Relaxed structures: R-3c Ba3W2O9(01-12) on Fm-3m HfO2(110)

1 cell of Ba3W2O9(01-12) on 4 of HfO2(110), with [01-1-1] along [1-10]; the film is strained by −0.2% and −4.2% in the plane and +3.3% along its normal. The learned potential PET-MAD placed the film on the substrate, for up to three pairs of terminations. DFT then relaxed up to 6 Å on each side of the interface, with the rest of the substrate held and the rest of the film rigid, and the same atoms of each slab alone.

The interface (24 Ba, 44 Hf, 160 O and 16 W atoms), relaxed in r2SCAN+rVV10:
244
Lattice="7.1247 0 0 0 10.0759 0 0 0 56" pbc="T T F"
O 1.782 1.212 6.935
O 5.344 1.212 6.935
O 1.782 3.824 6.932
O 5.344 3.824 6.932
O 1.782 6.25 6.935
O 5.344 6.25 6.935
O 1.782 8.862 6.932
O 5.344 8.862 6.932
Hf 0.001 5.034 7.189
Hf 3.563 5.034 7.189
Hf 0.001 10.072 7.189
Hf 3.563 10.072 7.189
Hf 1.783 2.517 8.587
Hf 5.345 2.517 8.587
Hf 1.783 7.554 8.587
Hf 5.345 7.554 8.587
O 0.001 1.262 8.759
O 3.563 1.262 8.759
O 0.002 3.763 8.758
O 3.564 3.763 8.758
O 0.001 6.3 8.759
O 3.563 6.3 8.759
O 0.002 8.801 8.758
O 3.564 8.801 8.758
O 1.782 1.262 10.539
O 5.344 1.262 10.539
O 1.782 3.783 10.539
O 5.344 3.783 10.539
O 1.782 6.3 10.539
O 5.344 6.3 10.539
O 1.782 8.821 10.539
O 5.344 8.821 10.539
Hf 3.561 0 10.611
Hf 7.124 0 10.611
Hf 3.561 5.038 10.611
Hf 7.124 5.038 10.611
O 0 1.259 12.325
O 3.562 1.259 12.325
Hf 1.781 2.519 12.325
Hf 5.343 2.519 12.325
O 0 3.779 12.325
O 3.562 3.779 12.325
O 0 6.297 12.325
O 3.562 6.297 12.325
Hf 1.781 7.557 12.325
Hf 5.343 7.557 12.325
O 0 8.816 12.325
O 3.562 8.816 12.325
Hf 0 0 14.106
Hf 3.562 0 14.106
O 1.781 1.259 14.106
O 5.343 1.259 14.106
O 1.781 3.779 14.106
O 5.343 3.779 14.106
Hf 0 5.038 14.106
Hf 3.562 5.038 14.106
O 1.781 6.297 14.106
O 5.343 6.297 14.106
O 1.781 8.816 14.106
O 5.343 8.816 14.106
O 0 1.259 15.887
O 3.562 1.259 15.887
Hf 1.781 2.519 15.887
Hf 5.343 2.519 15.887
O 0 3.779 15.887
O 3.562 3.779 15.887
O 0 6.297 15.887
O 3.562 6.297 15.887
Hf 1.781 7.557 15.887
Hf 5.343 7.557 15.887
O 0 8.816 15.887
O 3.562 8.816 15.887
Hf 0 0 17.668
Hf 3.562 0 17.668
O 1.781 1.259 17.668
O 5.343 1.259 17.668
O 1.781 3.779 17.668
O 5.343 3.779 17.668
Hf 0 5.038 17.668
Hf 3.562 5.038 17.668
O 1.781 6.297 17.668
O 5.343 6.297 17.668
O 1.781 8.816 17.668
O 5.343 8.816 17.668
O 0 1.259 19.449
O 3.562 1.259 19.449
Hf 1.781 2.519 19.449
Hf 5.343 2.519 19.449
O 0 3.779 19.449
O 3.562 3.779 19.449
O 0 6.297 19.449
O 3.562 6.297 19.449
Hf 1.781 7.557 19.449
Hf 5.343 7.557 19.449
O 0 8.816 19.449
O 3.562 8.816 19.449
Hf 3.544 5.03 21.144
O 5.334 6.01 21.13
O 5.314 1.001 21.21
Hf 0.001 4.999 21.204
O 1.777 6.068 21.227
Hf 3.567 10.005 21.153
Hf 0.014 10.074 21.165
O 1.825 1.017 21.253
O 1.725 3.526 21.282
O 5.448 3.513 21.342
O 1.771 8.579 21.255
O 5.326 8.561 21.271
O 7.123 1.509 22.983
O 3.526 4.034 22.956
O 3.577 6.59 22.983
O 7.049 6.568 23.024
O 7.116 9.041 23.006
O 3.528 9.079 23.048
O 0.129 4.029 23.226
Hf 1.751 7.7 23.202
Hf 5.32 7.781 23.244
O 3.627 1.556 23.291
Hf 1.834 2.718 23.323
Hf 5.38 2.681 23.28
Hf 3.585 5.264 24.545
Hf 0.023 0.209 24.568
Hf 7.016 5.317 24.746
Hf 3.519 0.153 24.755
O 5.238 3.994 24.8
O 1.739 6.314 24.812
O 1.774 8.997 24.832
O 5.316 9.07 24.842
O 5.316 6.445 24.914
O 1.638 1.395 24.967
O 5.58 1.429 25.114
O 2.176 3.852 25.064
O 7.01 4.503 26.738
O 3.402 0.587 26.842
Ba 2.114 3.186 27.532
Ba 5.679 1.639 27.764
O 2.095 8.25 27.817
O 5.614 6.718 27.882
O 4.627 4.173 28.271
W 6.211 5.107 28.27
W 2.647 9.84 28.306
O 1.048 0.674 28.359
O 0.914 5.762 28.849
O 4.489 9.246 28.84
O 7.018 3.496 29.404
O 3.457 1.391 29.514
Ba 3.476 6.697 29.619
Ba 7.034 8.24 29.636
O 5.955 5.631 30.278
O 2.404 9.284 30.274
O 5.908 0.761 30.504
O 2.339 4.117 30.454
W 0.74 4.926 30.693
W 4.301 10.036 30.73
Ba 1.225 1.582 31.3
Ba 4.77 3.311 31.303
O 1.187 6.535 31.397
O 4.745 8.396 31.373
O 0.067 4.072 32.142
O 3.624 0.755 32.203
O 3.785 5.76 32.479
O 0.222 9.165 32.483
O 6.21 1.531 33.334
O 2.646 3.323 33.338
Ba 6.229 6.597 33.349
Ba 2.669 8.333 33.35
W 3.146 4.944 33.959
W 6.706 9.986 33.959
O 1.548 5.759 34.217
O 5.109 9.171 34.217
O 1.443 0.648 34.388
O 5.009 4.206 34.387
O 3.994 6.421 35.148
Ba 3.995 1.655 35.154
Ba 0.435 3.199 35.15
O 0.434 8.508 35.154
O 6.546 0.647 35.915
O 2.984 4.207 35.918
O 6.443 5.763 36.088
O 2.883 9.172 36.082
W 4.848 4.943 36.346
W 1.284 9.985 36.344
O 1.78 1.531 36.966
O 5.35 3.325 36.97
Ba 1.762 6.596 36.956
Ba 5.324 8.333 36.954
O 4.203 5.744 37.83
O 0.64 9.191 37.834
O 4.341 0.704 38.078
O 0.777 4.15 38.078
O 6.761 6.569 38.94
O 3.197 8.361 38.943
Ba 6.78 1.559 38.955
Ba 3.22 3.295 38.955
W 0.132 4.948 39.565
W 3.697 9.982 39.564
O 2.099 0.721 39.822
O 5.66 4.133 39.823
O 1.994 5.686 39.994
O 5.56 9.244 39.993
O 4.545 1.383 40.754
O 0.985 3.47 40.76
Ba 4.546 6.693 40.759
Ba 0.986 8.237 40.756
O 7.097 5.685 41.521
O 3.535 9.245 41.524
O 6.994 0.725 41.694
O 3.434 4.134 41.688
W 1.835 4.947 41.95
W 5.399 9.981 41.951
Ba 2.314 1.558 42.562
Ba 5.875 3.295 42.559
O 2.331 6.569 42.572
O 5.901 8.362 42.576
O 4.755 0.706 43.436
O 1.192 4.153 43.439
O 4.919 5.733 43.704
O 1.356 9.202 43.705
O 0.228 1.548 44.622
O 3.79 3.312 44.623
Ba 0.224 6.583 44.609
Ba 3.787 8.352 44.61
W 4.288 4.961 45.203
W 0.724 9.977 45.205
O 2.666 5.759 45.439
O 6.228 9.176 45.442
O 2.545 0.631 45.702
O 6.11 4.23 45.702
Ba 5.052 1.695 46.427
Ba 1.491 3.164 46.427
O 5.096 6.463 46.357
O 1.536 8.472 46.361
O 0.498 0.584 47.191
O 4.061 4.276 47.193
O 0.388 5.766 47.46
O 3.955 9.175 47.461
W 5.881 4.928 47.714
W 2.319 10.008 47.714
Ba 2.828 6.612 48.011
Ba 6.39 8.325 48.014
O 2.89 1.523 48.248
O 6.458 3.339 48.247
O 5.259 5.967 49.043
O 1.698 8.972 49.046

The strained slab of R-3c Ba3W2O9(01-12) alone (24 Ba, 72 O and 16 W atoms), relaxed in r2SCAN+rVV10:
112
Lattice="7.1247 0 0 0 10.0759 0 0 0 35.84" pbc="T T F"
O 3.295 0.908 6.822
O 6.856 3.95 6.823
O 5.668 6.551 7.608
O 2.105 8.382 7.606
Ba 5.735 1.578 7.86
Ba 2.173 3.28 7.861
W 6.25 4.976 8.163
W 2.687 9.957 8.162
O 1.064 0.73 8.45
O 4.626 4.127 8.451
O 0.931 5.628 8.692
O 4.492 9.306 8.691
O 3.475 1.427 9.524
O 7.037 3.431 9.525
Ba 3.51 6.714 9.478
Ba 7.073 8.22 9.478
O 6.019 5.67 10.193
O 2.456 9.265 10.191
O 5.895 0.715 10.435
O 2.332 4.143 10.436
W 0.709 4.936 10.685
W 4.271 9.999 10.684
Ba 1.208 1.549 11.277
Ba 4.771 3.31 11.278
O 1.214 6.583 11.261
O 4.775 8.353 11.261
O 3.649 0.701 12.184
O 0.087 4.159 12.185
O 3.8 5.761 12.443
O 0.237 9.174 12.447
O 6.221 1.536 13.298
O 2.657 3.327 13.301
Ba 6.24 6.601 13.313
Ba 2.68 8.337 13.313
W 3.157 4.949 13.922
W 6.717 9.991 13.923
O 1.56 5.764 14.18
O 5.12 9.175 14.181
O 1.454 0.652 14.352
O 5.021 4.211 14.351
Ba 4.007 1.66 15.117
Ba 0.446 3.204 15.114
O 4.006 6.426 15.112
O 0.446 8.512 15.118
O 6.557 0.651 15.879
O 2.995 4.212 15.882
O 2.894 9.176 16.046
O 6.454 5.767 16.052
W 4.859 4.948 16.309
W 1.296 9.99 16.308
O 1.792 1.535 16.93
O 5.361 3.329 16.934
Ba 1.774 6.6 16.92
Ba 5.336 8.338 16.917
O 4.215 5.748 17.794
O 0.652 9.195 17.797
O 4.352 0.709 18.041
O 0.789 4.155 18.041
Ba 6.792 1.563 18.918
Ba 3.231 3.299 18.919
O 6.772 6.574 18.904
O 3.208 8.365 18.907
W 0.144 4.953 19.528
W 3.708 9.987 19.528
O 2.111 0.726 19.786
O 5.671 4.138 19.786
O 2.006 5.69 19.957
O 5.572 9.248 19.956
O 4.557 1.388 20.718
O 0.997 3.474 20.723
Ba 4.558 6.698 20.723
Ba 0.997 8.242 20.72
O 7.108 5.689 21.484
O 3.546 9.25 21.488
O 7.006 0.729 21.657
O 3.445 4.138 21.652
W 1.847 4.952 21.913
W 5.41 9.986 21.915
Ba 2.325 1.562 22.525
Ba 5.887 3.299 22.523
O 2.343 6.573 22.535
O 5.912 8.367 22.539
O 4.766 0.71 23.399
O 1.203 4.157 23.403
O 4.931 5.738 23.667
O 1.367 9.207 23.669
O 0.239 1.552 24.585
O 3.802 3.317 24.587
Ba 0.235 6.588 24.573
Ba 3.798 8.356 24.573
W 4.299 4.965 25.167
W 0.736 9.982 25.168
O 2.677 5.763 25.403
O 6.24 9.181 25.405
O 2.557 0.636 25.666
O 6.121 4.234 25.665
O 5.107 6.468 26.321
O 1.547 8.477 26.325
Ba 5.064 1.7 26.39
Ba 1.502 3.169 26.39
O 0.509 0.589 27.155
O 4.073 4.28 27.156
O 0.4 5.771 27.424
O 3.967 9.18 27.425
W 5.893 4.933 27.678
W 2.331 10.013 27.678
Ba 2.84 6.617 27.974
Ba 6.401 8.329 27.977
O 2.902 1.528 28.211
O 6.469 3.344 28.211
O 5.271 5.971 29.006
O 1.71 8.976 29.01
